Relaxed structures from a DFT study of interstitial O at the 90° Shockley partial in Ge (Fd-3m)

They can include metastable forms and reference structures, such as a clean host or a free molecule. Learned potentials proposed many of the starting structures, and made any amorphous part.

The defect in the dipole's cell (Ge576O), relaxed in r2SCAN:
577
Lattice="19.6782 -19.7375 0.0104 21.9969 19.7375 -0.0297 0 0 16.0607" pbc="T T T"
Ge 20.503 -16.854 0.015
Ge 22.785 -16.017 0.013
Ge 15.737 -13.56 0.006
Ge 22.695 -13.559 0.009
Ge 18.055 -12.734 0.01
Ge 24.974 -12.693 0.007
Ge 11.01 -10.283 0.006
Ge 18.023 -10.266 0.007
Ge 24.947 -10.251 0.004
Ge 20.345 -9.448 0.007
Ge 20.376 -6.985 0.008
Ge 27.269 -6.994 -0.004
Ge 15.734 -6.156 0.001
Ge 22.7 -6.162 0.005
Ge 29.577 -6.197 0.018
Ge 8.612 -6.141 0.006
Ge 29.613 -3.752 0.02
Ge 15.835 -3.687 0.002
Ge 22.806 -3.7 0.007
Ge 3.829 -2.875 0.021
Ge 18.208 -2.878 0.004
Ge 25.139 -2.875 -0.001
Ge 18.524 -0.426 0.012
Ge 1.129 0.417 0.036
Ge 20.86 0.418 -0.005
Ge 35.532 2.828 -0.015
Ge 7.673 2.918 -0.005
Ge 21.153 2.87 0.002
Ge 14.358 3.019 0.017
Ge 23.501 3.702 -0.001
Ge 37.833 3.711 -0.013
Ge 16.661 3.764 0.005
Ge 16.722 6.2 0.009
Ge 23.61 6.164 -0.003
Ge 19.027 7.005 0.001
Ge 25.952 6.976 -0.003
Ge 25.983 9.446 -0.006
Ge 12.159 9.457 -0.01
Ge 19.049 9.452 0.005
Ge 14.458 10.255 0.028
Ge 21.351 10.282 -0.006
Ge 28.315 10.265 0.003
Ge 21.316 12.739 -0.006
Ge 28.289 12.743 -0.008
Ge 16.719 13.508 -0.011
Ge 23.62 13.565 -0.011
Ge 23.524 16.026 -0.011
Ge 18.893 16.836 -0.013
Ge 31.925 -2.995 0.142
Ge 3.494 -0.412 0.084
Ge 7.95 0.45 0.071
Ge 14.432 12.689 0.065
Ge 13.924 0.642 0.276
Ge 32.512 -0.65 0.579
Ge 11.605 0.65 1.305
Ge 34.779 -0.624 1.728
Ge 11.043 3.002 1.841
Ge 12.198 -6.081 1.941
Ge 12.234 -3.576 1.874
Ge 24.35 0.406 1.947
Ge 8.716 7.068 1.938
Ge 17.042 -16.853 2.019
Ge 19.337 -16.014 2.022
Ge 19.233 -13.556 2.016
Ge 26.124 -13.526 1.999
Ge 14.509 -12.784 2.01
Ge 21.536 -12.731 2.014
Ge 14.505 -10.29 2.005
Ge 21.503 -10.273 2.011
Ge 28.376 -10.248 1.984
Ge 16.843 -9.459 2.017
Ge 30.69 -9.494 2.005
Ge 9.839 -9.434 2.019
Ge 23.806 -9.439 2.013
Ge 30.68 -7.074 2.015
Ge 16.877 -6.98 2.021
Ge 23.835 -6.987 2.012
Ge 9.844 -6.925 2.009
Ge 19.222 -6.168 2.018
Ge 26.145 -6.169 2.005
Ge 5.034 -3.686 2.033
Ge 19.329 -3.701 2.022
Ge 26.24 -3.715 2.009
Ge 35.22 -3.011 2.014
Ge 21.679 -2.874 2.012
Ge 28.56 -2.925 2.041
Ge 7.356 -2.825 2.042
Ge 14.679 -2.816 1.987
Ge 28.803 -0.464 1.952
Ge 21.974 -0.419 1.996
Ge 17.492 0.423 2.04
Ge 39.357 0.419 1.993
Ge 4.264 2.888 2.014
Ge 17.719 2.88 2.016
Ge 24.663 2.861 1.993
Ge 31.701 2.894 1.984
Ge 27.059 3.647 1.984
Ge 34.177 3.557 1.966
Ge 20.041 3.704 2.011
Ge 6.508 3.769 1.98
Ge 13.272 3.898 1.998
Ge 27.132 6.13 1.991
Ge 34.166 6.072 1.978
Ge 20.147 6.161 2.008
Ge 13.299 6.303 2.012
Ge 29.494 6.924 2.027
Ge 15.609 7.034 2.016
Ge 22.467 6.994 2.004
Ge 29.508 9.429 2.008
Ge 15.611 9.461 2.029
Ge 22.5 9.456 2.004
Ge 17.904 10.28 2.01
Ge 24.822 10.281 2
Ge 17.864 12.724 2.01
Ge 24.796 12.748 2
Ge 20.151 13.557 2.002
Ge 27.115 13.583 2
Ge 20.048 16.008 1.995
Ge 22.327 16.848 1.993
Ge 22.01 19.311 2.004
Ge 32.965 -6.274 2.111
Ge 15.178 -0.385 2.085
Ge 4.67 0.436 2.088
Ge 31.061 0.52 2.089
Ge 32.954 -3.846 2.165
Ge 7.085 -0.354 2.196
Ge 11.741 -0.356 3.608
O 31.6 0.432 3.799
Ge 35.725 0.351 3.844
Ge 11.131 -2.764 3.909
Ge 38.152 -0.436 3.941
Ge 9.887 3.855 3.862
Ge 9.872 6.278 3.922
Ge 20.511 -16.85 4.029
Ge 22.79 -16.009 4.03
Ge 15.722 -13.585 4.015
Ge 22.689 -13.559 4.022
Ge 18.044 -12.752 4.02
Ge 24.977 -12.728 4.016
Ge 11.007 -10.304 4.021
Ge 18.02 -10.284 4.019
Ge 24.938 -10.285 4.016
Ge 20.342 -9.461 4.019
Ge 27.23 -9.467 4
Ge 13.335 -9.429 4.005
Ge 20.377 -6.998 4.019
Ge 27.23 -7.041 4.014
Ge 13.351 -6.923 3.983
Ge 29.54 -6.308 4.02
Ge 22.698 -6.166 4.019
Ge 8.683 -6.054 4.027
Ge 15.714 -6.13 4.026
Ge 29.562 -3.904 4.044
Ge 36.331 -3.772 4.049
Ge 22.806 -3.707 4.014
Ge 15.789 -3.648 4.034
Ge 8.671 -3.533 4.022
Ge 3.798 -2.885 4.029
Ge 18.184 -2.864 4.03
Ge 25.131 -2.884 4.014
Ge 3.474 -0.422 4.035
Ge 25.38 -0.426 3.989
Ge 1.146 0.425 4.01
Ge 20.874 0.416 4.035
Ge 27.706 0.384 3.952
Ge 28.183 2.817 4.027
Ge 35.463 2.825 3.966
Ge 14.294 2.908 3.982
Ge 21.167 2.87 4.014
Ge 7.621 3.017 4.014
Ge 16.606 3.711 4.019
Ge 23.517 3.698 4.001
Ge 37.793 3.681 3.981
Ge 16.699 6.164 4.021
Ge 23.624 6.166 4.004
Ge 32.997 6.922 4.001
Ge 19.009 6.982 4.013
Ge 25.969 6.979 3.997
Ge 12.16 7.072 4.016
Ge 19.037 9.434 4.012
Ge 12.152 9.49 4.024
Ge 26.003 9.46 4
Ge 14.465 10.246 4.043
Ge 21.34 10.27 4.011
Ge 28.341 10.297 4.007
Ge 21.305 12.728 4.009
Ge 28.338 12.794 4.001
Ge 16.717 13.523 4.027
Ge 23.607 13.554 4.004
Ge 23.502 16.012 3.999
Ge 18.896 16.851 4.001
Ge 18.501 -0.41 4.087
Ge 14.035 0.446 4.064
Ge 30.634 3.54 4.115
Ge 30.651 6.056 4.063
Ge 14.447 12.668 4.082
Ge 31.797 -3.033 4.211
Ge 8.051 0.629 4.299
Ge 31.236 -0.776 5.075
Ge 10.36 0.641 5.341
Ge 28.856 -0.665 5.824
Ge 39.343 0.408 5.942
Ge 10.922 2.982 5.87
Ge 17.009 -16.865 6.025
Ge 19.314 -16.03 6.032
Ge 19.22 -13.57 6.031
Ge 26.122 -13.51 6.038
Ge 14.547 -12.747 6.023
Ge 21.525 -12.745 6.031
Ge 14.524 -10.267 6.01
Ge 21.488 -10.289 6.03
Ge 28.383 -10.26 6.003
Ge 23.791 -9.464 6.023
Ge 30.683 -9.464 6.041
Ge 9.837 -9.445 6.03
Ge 16.858 -9.449 6.024
Ge 16.89 -6.979 6.021
Ge 23.809 -7.018 6.028
Ge 9.843 -6.938 6.03
Ge 19.232 -6.168 6.025
Ge 26.113 -6.218 6.024
Ge 12.192 -6.091 6.007
Ge 26.162 -3.786 6.032
Ge 5.015 -3.709 6.025
Ge 19.343 -3.706 6.024
Ge 12.221 -3.587 5.984
Ge 28.458 -3.046 6.029
Ge 21.691 -2.875 6.023
Ge 35.173 -2.931 6.042
Ge 7.317 -2.821 6.017
Ge 34.881 -0.467 5.982
Ge 21.989 -0.422 6.032
Ge 24.326 0.421 6.012
Ge 4.27 2.901 6.026
Ge 17.706 2.872 6.028
Ge 24.64 2.874 6.018
Ge 13.232 3.742 5.998
Ge 20.038 3.697 6.018
Ge 27.014 3.682 6.012
Ge 34.303 3.651 6.021
Ge 6.52 3.793 6.042
Ge 34.223 6.131 6.006
Ge 13.267 6.188 6.007
Ge 20.144 6.159 6.019
Ge 27.114 6.153 6.015
Ge 8.731 7.046 5.957
Ge 15.574 6.989 6.029
Ge 22.469 6.983 6.013
Ge 29.471 6.955 6.033
Ge 15.594 9.428 6.046
Ge 22.499 9.446 6.014
Ge 29.499 9.447 6.019
Ge 17.896 10.246 6.02
Ge 24.821 10.266 6.01
Ge 17.87 12.687 6.018
Ge 24.789 12.733 6.007
Ge 20.148 13.556 6.014
Ge 27.107 13.563 6.007
Ge 20.057 16.014 6.01
Ge 22.338 16.853 6.007
Ge 22.034 19.32 5.98
Ge 30.678 -7.044 6.051
Ge 32.98 -6.282 6.104
Ge 14.633 -2.815 6.067
Ge 6.804 -0.383 6.127
Ge 4.501 0.434 6.065
Ge 17.321 0.428 6.096
Ge 31.989 2.756 6.127
Ge 32.96 -3.864 6.169
Ge 14.894 -0.347 6.203
Ge 32.648 0.37 6.636
Ge 10.228 -0.389 7.62
Ge 10.851 -2.802 7.914
Ge 27.901 0.344 7.89
Ge 36.049 0.367 7.941
Ge 9.889 3.841 7.911
Ge 20.503 -16.854 8.041
Ge 22.784 -16.017 8.041
Ge 15.733 -13.568 8.037
Ge 22.694 -13.559 8.038
Ge 18.051 -12.738 8.041
Ge 24.974 -12.693 8.037
Ge 11.006 -10.299 8.04
Ge 18.019 -10.271 8.038
Ge 24.947 -10.251 8.035
Ge 13.343 -9.456 8.02
Ge 20.341 -9.452 8.037
Ge 27.25 -9.434 8.011
Ge 13.377 -6.967 7.998
Ge 20.372 -6.989 8.039
Ge 27.27 -6.994 8.03
Ge 15.731 -6.16 8.031
Ge 22.695 -6.165 8.037
Ge 8.611 -6.143 8.035
Ge 36.331 -3.807 8.019
Ge 8.527 -3.666 8.026
Ge 15.834 -3.69 8.032
Ge 22.797 -3.704 8.04
Ge 3.828 -2.874 8.047
Ge 18.207 -2.879 8.032
Ge 25.126 -2.88 8.035
Ge 18.523 -0.426 8.039
Ge 25.492 -0.432 7.976
Ge 38.353 -0.439 7.993
Ge 20.858 0.417 8.019
Ge 28.202 2.81 7.986
Ge 35.526 2.808 8.028
Ge 7.672 2.918 8.024
Ge 21.154 2.87 8.03
Ge 14.357 3.019 8.046
Ge 30.619 3.576 8.047
Ge 23.502 3.701 8.026
Ge 37.825 3.703 8.022
Ge 16.66 3.764 8.032
Ge 30.646 6.082 8.031
Ge 16.721 6.2 8.036
Ge 23.61 6.163 8.026
Ge 9.865 6.263 7.966
Ge 32.995 6.931 8.011
Ge 12.164 7.035 8.01
Ge 19.027 7.005 8.027
Ge 25.953 6.973 8.024
Ge 25.983 9.443 8.023
Ge 12.159 9.455 8.02
Ge 19.048 9.453 8.031
Ge 21.351 10.282 8.021
Ge 28.316 10.26 8.029
Ge 21.315 12.739 8.02
Ge 28.289 12.739 8.02
Ge 16.725 13.498 8.021
Ge 23.619 13.566 8.016
Ge 23.523 16.026 8.015
Ge 18.9 16.831 8.019
Ge 29.58 -6.194 8.056
Ge 29.618 -3.747 8.07
Ge 3.495 -0.411 8.108
Ge 1.13 0.417 8.057
Ge 7.949 0.45 8.1
Ge 14.461 10.246 8.059
Ge 14.439 12.675 8.098
Ge 31.936 -2.986 8.214
Ge 13.924 0.642 8.304
Ge 32.535 -0.666 8.851
Ge 11.604 0.649 9.334
Ge 34.847 -0.649 9.803
Ge 12.233 -3.576 9.903
Ge 11.042 3.001 9.871
Ge 17.052 -16.854 10.047
Ge 19.236 -13.556 10.045
Ge 26.124 -13.527 10.029
Ge 14.503 -12.796 10.043
Ge 21.538 -12.731 10.043
Ge 14.501 -10.299 10.037
Ge 21.503 -10.274 10.041
Ge 28.377 -10.251 10.015
Ge 16.839 -9.464 10.048
Ge 30.691 -9.499 10.036
Ge 9.837 -9.435 10.048
Ge 23.806 -9.439 10.043
Ge 30.685 -7.081 10.046
Ge 23.833 -6.988 10.043
Ge 9.843 -6.925 10.037
Ge 19.218 -6.171 10.048
Ge 26.143 -6.171 10.037
Ge 12.198 -6.081 9.97
Ge 26.232 -3.718 10.041
Ge 21.67 -2.876 10.044
Ge 14.678 -2.816 10.017
Ge 28.8 -0.456 10.004
Ge 21.956 -0.42 10.027
Ge 24.322 0.408 9.98
Ge 39.386 0.421 10.017
Ge 4.263 2.887 10.042
Ge 17.718 2.88 10.045
Ge 24.653 2.861 10.025
Ge 34.172 3.525 10.021
Ge 27.048 3.647 10.017
Ge 20.04 3.705 10.039
Ge 6.508 3.768 10.009
Ge 13.272 3.896 10.028
Ge 34.158 6.049 10.014
Ge 27.126 6.129 10.022
Ge 20.145 6.162 10.036
Ge 13.3 6.301 10.042
Ge 15.611 7.029 10.046
Ge 22.465 6.995 10.031
Ge 8.716 7.066 9.968
Ge 29.505 9.43 10.035
Ge 22.498 9.457 10.032
Ge 17.907 10.275 10.041
Ge 24.819 10.282 10.027
Ge 17.871 12.718 10.042
Ge 24.794 12.749 10.027
Ge 20.156 13.552 10.032
Ge 27.113 13.586 10.025
Ge 20.057 16.002 10.025
Ge 22.334 16.847 10.022
Ge 22.029 19.31 10.031
Ge 19.344 -16.013 10.051
Ge 16.873 -6.984 10.051
Ge 32.976 -6.296 10.144
Ge 5.032 -3.684 10.06
Ge 19.323 -3.703 10.053
Ge 35.239 -3.043 10.057
Ge 28.545 -2.917 10.081
Ge 7.355 -2.824 10.071
Ge 15.177 -0.385 10.114
Ge 4.669 0.436 10.117
Ge 17.492 0.423 10.068
Ge 31.705 2.763 10.128
Ge 29.488 6.924 10.053
Ge 15.615 9.454 10.06
Ge 32.968 -3.875 10.213
Ge 7.083 -0.354 10.225
Ge 31.084 0.36 10.481
Ge 11.741 -0.355 11.637
Ge 11.131 -2.763 11.938
Ge 35.813 0.359 11.869
Ge 9.886 3.853 11.892
Ge 15.731 -13.58 12.045
Ge 18.05 -12.748 12.05
Ge 24.978 -12.728 12.047
Ge 18.022 -10.281 12.049
Ge 24.939 -10.284 12.046
Ge 20.344 -9.459 12.049
Ge 27.231 -9.467 12.03
Ge 13.335 -9.426 12.034
Ge 20.376 -6.997 12.049
Ge 27.234 -7.04 12.043
Ge 13.351 -6.921 12.013
Ge 29.544 -6.31 12.048
Ge 22.696 -6.166 12.049
Ge 22.799 -3.709 12.046
Ge 25.12 -2.884 12.043
Ge 25.346 -0.427 12.02
Ge 38.208 -0.438 11.971
Ge 1.153 0.425 12.043
Ge 27.662 0.381 11.98
Ge 35.498 2.826 11.999
Ge 14.294 2.908 12.012
Ge 21.161 2.872 12.044
Ge 7.62 3.017 12.044
Ge 16.607 3.71 12.05
Ge 23.508 3.702 12.03
Ge 37.817 3.689 12.013
Ge 23.618 6.169 12.033
Ge 9.873 6.276 11.952
Ge 32.998 6.929 12.03
Ge 19.009 6.981 12.044
Ge 25.962 6.985 12.024
Ge 12.16 7.069 12.046
Ge 19.038 9.432 12.044
Ge 25.999 9.465 12.029
Ge 21.341 10.269 12.042
Ge 28.334 10.311 12.026
Ge 21.307 12.726 12.041
Ge 28.334 12.804 12.026
Ge 23.609 13.554 12.035
Ge 23.504 16.011 12.03
Ge 18.911 16.844 12.033
Ge 20.516 -16.85 12.059
Ge 22.793 -16.009 12.06
Ge 22.691 -13.558 12.052
Ge 11.006 -10.299 12.05
Ge 8.682 -6.051 12.056
Ge 15.713 -6.129 12.056
Ge 29.57 -3.905 12.063
Ge 36.35 -3.787 12.086
Ge 15.787 -3.648 12.065
Ge 8.67 -3.53 12.051
Ge 3.8 -2.886 12.06
Ge 18.181 -2.863 12.062
Ge 3.478 -0.422 12.067
Ge 18.495 -0.409 12.119
Ge 14.036 0.446 12.094
Ge 20.864 0.417 12.068
Ge 28.161 2.815 12.062
Ge 30.641 6.091 12.096
Ge 16.7 6.163 12.053
Ge 12.154 9.486 12.055
Ge 14.47 10.234 12.075
Ge 14.458 12.653 12.113
Ge 16.727 13.511 12.063
Ge 31.8 -3.008 12.22
Ge 30.606 3.585 12.157
Ge 8.049 0.628 12.33
Ge 31.226 -0.656 12.756
Ge 10.359 0.64 13.372
Ge 28.911 -0.645 13.795
Ge 10.921 2.982 13.901
Ge 14.528 -10.258 14.04
Ge 28.385 -10.26 14.032
Ge 12.192 -6.087 14.037
Ge 12.221 -3.585 14.014
Ge 28.48 -3.024 14.04
Ge 7.317 -2.821 14.049
Ge 34.92 -0.449 13.967
Ge 24.311 0.426 14.043
Ge 39.361 0.412 13.981
Ge 24.629 2.878 14.047
Ge 13.232 3.742 14.029
Ge 26.999 3.692 14.041
Ge 34.321 3.674 14.038
Ge 13.267 6.187 14.039
Ge 27.106 6.164 14.042
Ge 34.233 6.15 14.032
Ge 8.732 7.046 13.987
Ge 22.467 6.984 14.045
Ge 29.449 7.003 14.048
Ge 22.499 9.447 14.047
Ge 29.49 9.48 14.04
Ge 24.821 10.268 14.042
Ge 24.789 12.735 14.04
Ge 20.151 13.554 14.048
Ge 27.107 13.564 14.038
Ge 20.062 16.012 14.046
Ge 22.342 16.852 14.041
Ge 22.045 19.319 14.017
Ge 17.023 -16.861 14.058
Ge 19.324 -16.026 14.063
Ge 19.225 -13.566 14.062
Ge 26.122 -13.511 14.069
Ge 14.556 -12.736 14.051
Ge 21.529 -12.741 14.061
Ge 21.492 -10.284 14.06
Ge 23.796 -9.458 14.053
Ge 30.685 -9.465 14.069
Ge 9.837 -9.435 14.058
Ge 16.862 -9.444 14.054
Ge 16.892 -6.975 14.052
Ge 23.815 -7.01 14.057
Ge 30.681 -7.045 14.077
Ge 9.844 -6.931 14.059
Ge 32.983 -6.277 14.119
Ge 19.233 -6.166 14.055
Ge 26.121 -6.206 14.05
Ge 26.179 -3.77 14.054
Ge 5.015 -3.708 14.057
Ge 19.342 -3.704 14.055
Ge 21.689 -2.873 14.055
Ge 35.174 -2.923 14.058
Ge 14.633 -2.813 14.098
Ge 21.98 -0.42 14.065
Ge 4.5 0.433 14.099
Ge 17.32 0.429 14.13
Ge 31.996 2.816 14.134
Ge 4.27 2.9 14.058
Ge 17.705 2.873 14.061
Ge 20.037 3.697 14.051
Ge 6.52 3.793 14.073
Ge 20.143 6.159 14.052
Ge 15.575 6.987 14.063
Ge 15.595 9.426 14.082
Ge 17.898 10.243 14.055
Ge 17.873 12.684 14.056
Ge 32.961 -3.858 14.171
Ge 6.803 -0.383 14.16
Ge 14.894 -0.345 14.235
Ge 32.644 0.399 14.403
Ge 10.229 -0.389 15.651
Ge 10.852 -2.801 15.946
Ge 27.928 0.348 15.886
Ge 9.889 3.842 15.942
Ge 13.348 -9.447 16.049
Ge 27.249 -9.434 16.04
Ge 13.379 -6.96 16.028
Ge 36.32 -3.794 16.046
Ge 25.509 -0.428 15.987
Ge 38.34 -0.434 16.019
Ge 36.036 0.385 15.96
Ge 28.206 2.825 16.002
Ge 30.598 3.68 16.012
Ge 30.636 6.156 16.028
Ge 9.865 6.263 15.997
Ge 12.164 7.037 16.041
Ge 33.001 6.953 16.034
Ge 8.528 -3.665 16.057
